Relaxed crystal structures

LaFe9Si4 (I4/mcm), relaxed in r2SCAN:
{"group": "I4/mcm", "cell": {"a": 8.052, "c": 11.68}, "sites": [["La", "4a", 0, 0, 0.25], ["Fe", "4d", 0, 0.5, 0], ["Fe", "16k", 0.0635, 0.2029, 0], ["Fe", "16l", 0.1148, 0.6148, 0.3219], ["Si", "16l", 0.1786, 0.6786, 0.1201]]}

Fe4SnSb (P-62m), relaxed in r2SCAN:
{"group": "P-62m", "cell": {"a": 9.516, "c": 4.239}, "sites": [["Fe", "6j", 0.6759, 0.1872, 0], ["Fe", "6k", 0.513, 0.1829, 0.5], ["Sn", "3f", 0.3338, 0, 0], ["Sb", "3g", 0.6666, 0, 0.5]]}

Fe4GeAs (P-62m), relaxed in r2SCAN:
{"group": "P-62m", "cell": {"a": 8.95, "c": 4.117}, "sites": [["Fe", "6j", 0.6758, 0.1758, 0], ["Fe", "6k", 0.4925, 0.1687, 0.5], ["Ge", "3f", 0.3362, 0, 0], ["As", "3g", 0.6553, 0, 0.5]]}

KFe12Ge6 (P-62m), relaxed in r2SCAN:
{"group": "P-62m", "cell": {"a": 9.046, "c": 4.119}, "sites": [["K", "1a", 0, 0, 0], ["Fe", "6j", 0.6862, 0.1697, 0], ["Fe", "6k", 0.5029, 0.1785, 0.5], ["Ge", "3f", 0.3615, 0, 0], ["Ge", "3g", 0.6656, 0, 0.5]]}

NaFe4Ge2 (P42/mnm), relaxed in r2SCAN:
{"group": "P4_2/mnm", "cell": {"a": 7.268, "c": 3.997}, "sites": [["Na", "2b", 0, 0, 0.5], ["Fe", "8i", 0.0943, 0.3634, 0], ["Ge", "4g", 0.2199, 0.7801, 0]]}

Fe4GeTe (P-62m), relaxed in r2SCAN:
{"group": "P-62m", "cell": {"a": 9.132, "c": 4.168}, "sites": [["Fe", "6j", 0.6864, 0.187, 0], ["Fe", "6k", 0.5184, 0.1645, 0.5], ["Ge", "3f", 0.3672, 0, 0], ["Te", "3g", 0.7187, 0, 0.5]]}

FeCoSn (P21/m), relaxed in r2SCAN:
{"group": "P2_1/m", "cell": {"a": 8.8, "b": 3.964, "c": 9.204, "beta": 113.99}, "sites": [["Fe", "2e", 0.0016, 0.25, 0.1111], ["Fe", "2e", 0.1073, 0.25, 0.4902], ["Fe", "2e", 0.2821, 0.25, 0.3394], ["Co", "2e", 0.6936, 0.25, 0.4997], ["Co", "2e", 0.812, 0.25, 0.8326], ["Co", "2e", 0.9768, 0.25, 0.6877], ["Sn", "2e", 0.2694, 0.25, 0.009], ["Sn", "2e", 0.4894, 0.25, 0.6612], ["Sn", "2e", 0.7838, 0.25, 0.2653]]}

BaFe6Co6Sn6 (P-3), relaxed in r2SCAN:
{"group": "P-3", "cell": {"a": 9.598, "c": 4.236}, "sites": [["Ba", "1a", 0, 0, 0], ["Fe", "6g", 0.6727, 0.1903, 0.2456], ["Co", "6g", 0.4867, 0.8141, 0.2492], ["Sn", "6g", 0.3436, 0.9981, 0.2599]]}

KFe12Sn3Sb3 (P-62m), relaxed in r2SCAN:
{"group": "P-62m", "cell": {"a": 9.649, "c": 4.272}, "sites": [["K", "1b", 0, 0, 0.5], ["Fe", "6j", 0.6748, 0.1895, 0], ["Fe", "6k", 0.512, 0.1883, 0.5], ["Sn", "3f", 0.3366, 0, 0], ["Sb", "3g", 0.6479, 0, 0.5]]}

KFe6Co6Ge6 (P-6), relaxed in r2SCAN:
{"group": "P-6", "cell": {"a": 8.918, "c": 4.13}, "sites": [["K", "1a", 0, 0, 0], ["Fe", "3j", 0.6821, 0.1797, 0], ["Co", "3j", 0.1701, 0.6824, 0], ["Co", "3k", 0.4924, 0.1689, 0.5], ["Fe", "3k", 0.1773, 0.5017, 0.5], ["Ge", "3j", 0.3576, 0.9955, 0], ["Ge", "3k", 0.6578, 0.0041, 0.5]]}

Fe2Co2GaTe (P-6), relaxed in r2SCAN:
{"group": "P-6", "cell": {"a": 9.027, "c": 4.078}, "sites": [["Fe", "3j", 0.6769, 0.1797, 0], ["Co", "3j", 0.1809, 0.6877, 0], ["Co", "3k", 0.5088, 0.1731, 0.5], ["Fe", "3k", 0.1583, 0.5281, 0.5], ["Ga", "3j", 0.3553, 0.998, 0], ["Te", "3k", 0.7309, -0.0074, 0.5]]}

Fe2Co2GaBi (P-6), relaxed in r2SCAN:
{"group": "P-6", "cell": {"a": 9.01, "c": 4.07}, "sites": [["Fe", "3j", 0.6758, 0.1781, 0], ["Co", "3j", 0.1814, 0.6875, 0], ["Co", "3k", 0.5167, 0.1714, 0.5], ["Fe", "3k", 0.1573, 0.5316, 0.5], ["Ga", "3j", 0.3548, 0.9976, 0], ["Bi", "3k", 0.7488, 0.9915, 0.5]]}
